Relaxed structures from a DFT study of an O vacancy near the interface of SiO2 on the polar faces of 4H-SiC

They can include metastable forms and reference structures, such as a clean host or a free molecule. Learned potentials proposed many of the starting structures, and made any amorphous part.

A reaction's end (C91H10O62Si120), relaxed in HSE06:
283
Lattice="11.0972 0 0 -0.4268 11.089 0 -0.8096 0.6209 25.9901" pbc="T T T"
C 4.061 4.624 0.508
C 3.174 7.619 0.638
C 7.972 1.038 0.734
C 4.936 1.628 0.654
C 0.974 5.294 0.729
C 6.16 6.852 0.705
C 8.282 9.016 0.711
C 10.857 0.103 0.774
C 1.893 2.372 0.771
C 10.023 3.042 0.797
C 7.039 3.881 0.782
C 9.187 6.056 0.825
C 0.19 8.279 0.816
C 5.312 9.808 0.79
C 2.323 10.552 0.773
Si 3.633 2.889 1.243
Si 2.757 5.844 1.177
Si 5.742 5.118 1.294
Si 4.884 8.076 1.338
Si 7.043 10.316 1.274
Si 1.466 0.653 1.391
Si 6.604 2.165 1.352
Si 0.615 3.571 1.392
Si 8.744 4.307 1.4
Si -0.219 6.575 1.447
Si 7.858 7.309 1.359
Si 1.902 8.81 1.355
Si 9.99 9.488 1.384
Si 4.042 11.035 1.368
Si 9.641 1.355 1.503
C 2.765 5.831 3.127
C 6.608 2.139 3.237
C 3.634 2.887 3.166
C 5.741 5.098 3.194
C 7.888 7.306 3.238
C 4.892 8.06 3.22
C 1.92 8.793 3.239
C 7.049 10.301 3.192
C 4.05 11.025 3.245
C 1.483 0.656 3.266
C 9.617 1.375 3.336
C 0.634 3.597 3.267
C 8.749 4.342 3.268
C -0.206 6.559 3.296
C 10.015 9.508 3.263
Si 5.325 3.374 3.842
Si 2.357 4.114 3.823
Si 4.464 6.328 3.823
Si 6.607 8.56 3.835
Si 6.187 0.416 3.86
Si 3.201 1.167 3.858
Si 0.227 1.883 3.922
Si 8.313 2.619 3.891
Si 10.46 4.83 3.894
Si 7.451 5.58 3.853
Si 1.514 7.059 3.853
Si 9.597 7.791 3.888
Si 3.623 9.295 3.866
Si 0.635 10.013 3.882
Si 8.742 10.737 3.898
C 5.335 3.366 5.741
C 2.367 4.111 5.732
C 7.463 5.578 5.741
C 4.476 6.328 5.725
C 1.519 7.058 5.746
C 6.612 8.55 5.731
C 6.193 0.402 5.75
C 3.208 1.159 5.758
C 0.225 1.882 5.793
C 8.319 2.615 5.768
C 10.466 4.833 5.769
C 9.608 7.791 5.767
C 3.632 9.29 5.758
C 0.647 10.015 5.771
C 8.747 10.738 5.775
Si 1.508 0.653 6.4
Si 9.603 1.379 6.379
Si 6.608 2.122 6.373
Si 3.638 2.878 6.385
Si 0.665 3.613 6.377
Si 8.75 4.344 6.367
Si 5.752 5.095 6.357
Si 2.788 5.828 6.38
Si -0.191 6.562 6.365
Si 7.887 7.309 6.353
Si 4.909 8.051 6.366
Si 1.934 8.784 6.386
Si 10.038 9.516 6.39
Si 7.039 10.262 6.389
Si 4.061 11.012 6.387
C 9.609 1.373 8.247
C 8.76 4.339 8.242
C 5.756 5.095 8.239
C -0.179 6.565 8.238
C 7.892 7.31 8.223
C 1.514 0.653 8.289
C 6.609 2.111 8.253
C 3.645 2.869 8.283
C 0.677 3.612 8.252
C 2.791 5.825 8.276
C 4.918 8.046 8.259
C 1.942 8.782 8.275
C 10.049 9.518 8.268
C 7.046 10.261 8.278
C 4.066 11.006 8.282
Si 10.072 3.089 8.837
Si 7.022 3.841 8.831
Si 9.196 6.096 8.814
Si 7.906 0.903 8.901
Si 4.914 1.635 8.94
Si 1.943 2.385 8.92
Si 4.066 4.591 8.916
Si 1.086 5.33 8.904
Si 6.196 6.814 8.882
Si 3.222 7.549 8.912
Si 0.234 8.283 8.892
Si 8.337 9.021 8.876
Si 5.337 9.766 8.912
Si 2.368 10.507 8.916
Si -0.63 11.248 8.897
C 10.089 3.075 10.694
C 7.018 3.83 10.681
C 9.203 6.098 10.66
C 7.915 0.905 10.802
C 1.946 2.392 10.824
C 4.075 4.59 10.822
C 1.09 5.324 10.811
C 6.203 6.81 10.779
C 3.232 7.549 10.816
C 0.241 8.274 10.779
C 8.351 9.01 10.753
C 5.345 9.763 10.812
C 2.374 10.508 10.808
C -0.627 11.254 10.785
C 4.917 1.632 10.873
Si 8.77 4.334 11.082
Si 1.513 0.657 11.402
Si 9.624 1.406 11.43
Si 6.645 2.146 11.446
Si 0.639 3.602 11.443
Si 5.808 5.074 11.39
Si 2.802 5.826 11.448
Si -0.218 6.542 11.387
Si 7.926 7.275 11.369
Si 1.94 8.781 11.416
Si 10.059 9.518 11.372
Si 7.079 10.24 11.372
Si 3.636 2.884 11.504
Si 4.938 8.04 11.459
Si 4.071 10.98 11.493
C 8.78 4.318 12.805
C 10.072 9.53 13.237
C 7.112 10.211 13.212
C 1.523 0.66 13.259
C 5.857 5.06 13.275
C -0.242 6.512 13.288
C 7.949 7.238 13.264
C 1.926 8.782 13.292
C 9.622 1.43 13.393
C 6.667 2.159 13.385
C 0.598 3.605 13.388
C 2.823 5.843 13.351
C 4.96 8.034 13.404
C 4.086 10.964 13.447
C 3.617 2.906 13.47
Si 10.236 4.772 13.831
Si 7.681 5.412 13.783
Si 9.639 7.794 13.832
Si 6.311 0.357 13.898
Si 8.403 2.859 13.859
Si 4.592 6.278 13.93
Si 1.462 7.057 13.886
Si 6.718 8.501 13.919
Si 0.66 10.03 13.875
Si 8.782 10.745 13.871
Si 3.201 1.133 13.978
Si 0.255 1.855 13.97
Si 5.386 3.394 13.972
Si 2.269 4.186 14.033
Si 3.6 9.197 14.046
C 8.769 4.382 15.122
H 1.296 7.138 15.331
H 6.233 11.242 15.296
O 9.57 7.94 15.461
O 0.682 10.211 15.519
O 8.773 10.512 15.502
O 2.936 1.034 15.604
O 0.411 1.653 15.634
O 5.518 3.638 15.604
O 1.953 4.513 15.634
O 4.798 6.148 15.567
O 7.028 8.568 15.55
O 3.352 8.944 15.665
H 5.231 1.184 16.036
Si 8.52 9.016 16.09
Si 1.504 0.548 16.217
H 8.754 4.426 16.208
Si 5.135 4.893 16.548
H 10.225 1.858 17.021
Si 2.351 5.159 17.075
O 2.466 6.77 17.087
Si 3.03 8.289 17.131
Si 5.921 1.006 17.285
O 7.23 1.956 17.379
O 3.802 4.528 17.387
O 5.91 10.536 17.564
O 6.154 5.241 17.745
O 8.777 9.002 17.659
O 1.606 0.429 17.821
O 9.831 1.656 17.876
O 4.427 8.327 17.924
O 1.956 9.106 18.028
O 4.782 1.488 18.313
O 1.402 4.679 18.292
Si 8.45 2.265 18.4
O 8.576 3.874 18.626
Si 5.527 9.31 18.56
O 8.799 6.576 18.748
Si 8.324 8.116 18.926
Si 1.434 10.341 18.937
O 6.725 8.315 18.981
Si 5.694 5.181 19.339
O 2.744 2.678 19.384
Si 4.314 2.385 19.55
Si 8.521 5.197 19.562
O 5.179 3.708 19.738
Si 1.68 3.839 19.658
H 4.695 6.192 19.668
O 0.034 10.086 19.687
O 8.077 1.497 19.779
O 4.995 10.027 19.887
O 2.498 10.624 20.149
O 0.289 3.197 20.162
O 7.048 5.384 20.199
O 8.982 8.709 20.262
O 4.565 1.425 20.819
O 9.582 5.01 20.761
Si 10.042 9.775 20.836
Si 3.985 10.899 20.77
O 2.285 4.759 20.87
Si 8.594 1.225 21.283
Si -0.695 3.738 21.336
O 9.228 11.087 21.319
O 9.385 2.566 21.752
O 1.001 6.781 21.803
O -0.315 9.082 22.1
O 7.283 0.928 22.201
Si 1.56 5.314 22.208
O 4.517 10.564 22.272
O 0.295 4.309 22.512
Si 0.138 7.712 22.799
Si 5.589 11.489 23.087
O 9.932 6.847 23.256
O 2.488 5.501 23.523
O 5.188 1.529 23.861
O 8.838 4.462 24.127
O 1.107 7.983 24.074
O 4.098 3.696 24.223
O 9.765 2.023 24.331
O 5.054 5.989 24.311
O 3.92 8.174 24.283
O 6.665 8.243 24.292
O 6.176 10.655 24.326
O 2.597 1.597 24.393
O 2.405 10.134 24.36
O 8.714 10.365 24.355
O 0.001 11.229 24.353
Si 9.582 5.885 24.498
Si 3.658 5.17 24.605
Si 4.06 2.203 24.761
Si 5.308 7.507 24.828
Si 2.435 8.577 24.784
Si 7.318 9.661 24.85
Si 1.497 11.323 24.925
Si 9.634 11.618 24.902
Si 8.806 3.116 25.063
O 7.455 2.139 25.35
O -0.101 5.678 25.306
O 8.535 6.751 25.385
H 1.004 3 25.667
H 6.262 4.49 25.677
H -0.635 8.855 25.713
H 4.472 10.441 25.689
